Relaxed point defects in Y4Si3 (I-43d)

Each is one defect in a periodic cell, named by the atoms that it adds and removes. Nearby atoms may have rearranged, and its site needn't be the most stable one. Unless it was free, the lattice is the bulk crystal's, which may come from another functional.

Ru in place of one Si atom (RuSi23Y32), relaxed in r2SCAN:
56
Lattice="-8.7946 -8.7946 0 -8.7946 0 8.7946 17.5892 17.5892 -17.5892" pbc="T T T"
Y 9.356 9.373 -17
Y 14.808 15.969 -15.971
Si 8.793 10.99 -14.298
Si 6.58 7.7 -13.188
Si 10.993 14.286 -13.179
Y 4.963 4.98 -12.62
Y 3.812 8.235 -12.583
Y 7.167 10.417 -11.568
Y 10.418 11.572 -11.584
Si 7.695 13.192 -10.993
Y 1.624 6.017 -10.402
Si 4.408 6.595 -9.886
Y 4.972 12.601 -9.374
Y 3.785 9.341 -9.251
Si 2.199 3.304 -8.807
Si 6.597 9.888 -8.791
Y -0.571 3.823 -8.218
Si -0.001 6.599 -7.689
Y 6.035 7.185 -7.174
Y 2.811 6.14 -7.143
Ru 3.298 8.795 -6.596
Si 5.515 13.193 -6.598
Y -2.76 1.61 -6.018
Y 2.784 2.808 -6.036
Y 2.811 11.449 -6.049
Si 0.016 2.202 -5.501
Y -0.587 4.97 -4.975
Y 0.561 8.217 -4.986
Si -2.197 -1.093 -4.401
Si 2.187 5.504 -4.397
Y 3.785 8.248 -3.941
Y -3.822 -3.806 -3.818
Si -4.386 2.199 -3.306
Y -1.612 1.62 -2.771
Y 1.633 2.77 -2.781
Si -1.099 4.397 -2.199
Si 1.081 8.797 -2.197
Y -7.162 -2.77 -1.616
Y -1.627 -1.622 -1.624
Y -1.612 7.174 -1.626
Si -4.397 -2.211 -1.105
Y -4.982 0.56 -0.609
Y -3.831 3.815 -0.572
Si -6.607 -5.504 -0.001
Si -2.214 1.095 -0.004
Y -8.212 0.58 0.578
Y -0.587 3.825 0.578
Si -8.779 -2.202 1.104
Y -6.011 -2.808 1.639
Si -5.497 0 2.199
Si -3.279 4.396 2.201
Y -2.781 1.621 2.779
Y -9.366 -3.823 3.821
Y -8.212 -0.58 3.819
Si -13.192 -6.583 5.502
Si -7.714 -0.002 6.595
